Relaxed structures: LiCaCl3

Superlattices of LiCaCl3 and NaCaCl3 were built with (0001) interfaces. Each has n planes of Li and then n of Na, and n was varied. Each stands free: its atoms and lattice relaxed, so the two kinds of layer share one in-plane lattice. The two pure crystals are given unstrained, in the same structure.

LiCaCl3 (R3c), relaxed in HSE06 (VASP):
{"group": "R3c", "cell": {"a": 6.694, "c": 18.316}, "sites": [["Ca", "6a", 0, 0, 0.3014], ["Cl", "18b", 0.0358, 0.3439, 0.0674], ["Li", "6a", 0, 0, 0.0046]]}

LiCaCl3 (R3c), relaxed in PBEsol (VASP):
{"group": "R3c", "cell": {"a": 6.609, "c": 17.909}, "sites": [["Ca", "6a", 0, 0, 0.1994], ["Cl", "18b", 0.0108, 0.3741, 0.264], ["Li", "6a", 0, 0, 0.0006]]}

LiCaCl3 (R3c), relaxed in r2SCAN (VASP):
{"group": "R3c", "cell": {"a": 6.658, "c": 18.142}, "sites": [["Ca", "6a", 0, 0, 0.3012], ["Cl", "18b", 0.0381, 0.3425, 0.0685], ["Li", "6a", 0, 0, 0.0013]]}

NaLiCa2Cl6 (R3), 1 + 1 superlattice, relaxed in PBEsol (VASP):
{"group": "R3", "cell": {"a": 6.768, "c": 18.343}, "sites": [["Ca", "3a", 0, 0, 0.1946], ["Ca", "3a", 0, 0, 0.6986], ["Cl", "9b", 0.009, 0.6498, 0.7672], ["Cl", "9b", 0.0386, 0.3684, 0.2633], ["Li", "3a", 0, 0, 0.5024], ["Na", "3a", 0, 0, 0.9966]]}

NaLiCa2Cl6 (R3), 1 + 1 superlattice, relaxed in r2SCAN (VASP):
{"group": "R3", "cell": {"a": 6.796, "c": 18.523}, "sites": [["Ca", "3a", 0, 0, 0.195], ["Ca", "3a", 0, 0, 0.6979], ["Cl", "9b", 0.0007, 0.2999, 0.5968], ["Cl", "9b", 0.0078, 0.6484, 0.7671], ["Li", "3a", 0, 0, 0.5012], ["Na", "3a", 0, 0, 0.9981]]}

NaLiCa2Cl6 (R3), 2 + 2 superlattice, relaxed in HSE06 (VASP):
{"group": "R3", "cell": {"a": 6.847, "c": 37.314}, "sites": [["Ca", "3a", 0, 0, 0.1004], ["Ca", "3a", 0, 0, 0.3468], ["Ca", "3a", 0, 0, 0.5957], ["Ca", "3a", 0, 0, 0.8503], ["Cl", "9b", 0.0045, 0.7012, 0.2977], ["Cl", "9b", 0.0114, 0.3097, 0.0511], ["Cl", "9b", 0.0278, 0.682, 0.4686], ["Cl", "9b", 0.0297, 0.3435, 0.2158], ["Li", "3a", 0, 0, 0.2476], ["Li", "3a", 0, 0, 0.4951], ["Na", "3a", 0, 0, 0.7496], ["Na", "3a", 0, 0, 0.9985]]}

NaLiCa2Cl6 (R3), 2 + 2 superlattice, relaxed in PBEsol (VASP):
{"group": "R3", "cell": {"a": 6.766, "c": 36.734}, "sites": [["Ca", "3a", 0, 0, 0.101], ["Ca", "3a", 0, 0, 0.347], ["Ca", "3a", 0, 0, 0.5957], ["Ca", "3a", 0, 0, 0.8499], ["Cl", "9b", 0.0021, 0.702, 0.2969], ["Cl", "9b", 0.0114, 0.3089, 0.051], ["Cl", "9b", 0.0287, 0.6839, 0.4685], ["Cl", "9b", 0.034, 0.3454, 0.215], ["Li", "3a", 0, 0, 0.2488], ["Li", "3a", 0, 0, 0.4987], ["Na", "3a", 0, 0, 0.75], ["Na", "3a", 0, 0, 0.9986]]}

NaLiCa2Cl6 (R3), 2 + 2 superlattice, relaxed in r2SCAN (VASP):
{"group": "R3", "cell": {"a": 6.792, "c": 37.126}, "sites": [["Ca", "3a", 0, 0, 0.1002], ["Ca", "3a", 0, 0, 0.3467], ["Ca", "3a", 0, 0, 0.596], ["Ca", "3a", 0, 0, 0.8499], ["Cl", "9b", 0.0058, 0.3089, 0.0507], ["Cl", "9b", 0.0279, 0.6847, 0.4684], ["Cl", "9b", 0.0322, 0.6687, 0.9638], ["Cl", "9b", 0.0328, 0.3435, 0.2153], ["Li", "3a", 0, 0, 0.248], ["Li", "3a", 0, 0, 0.4983], ["Na", "3a", 0, 0, 0.751], ["Na", "3a", 0, 0, 0.9993]]}

NaCaCl3 (R3c), relaxed in PBEsol (VASP):
{"group": "R3c", "cell": {"a": 6.95, "c": 18.559}, "sites": [["Ca", "6a", 0, 0, 0.3043], ["Cl", "18b", 0.0162, 0.3102, 0.3995], ["Na", "6a", 0, 0, 0.0054]]}

NaCaCl3 (R3c), relaxed in r2SCAN (VASP):
{"group": "R3c", "cell": {"a": 6.952, "c": 18.76}, "sites": [["Ca", "6a", 0, 0, 0.1952], ["Cl", "18b", 0.0337, 0.3569, 0.2666], ["Na", "6a", 0, 0, 0.497]]}
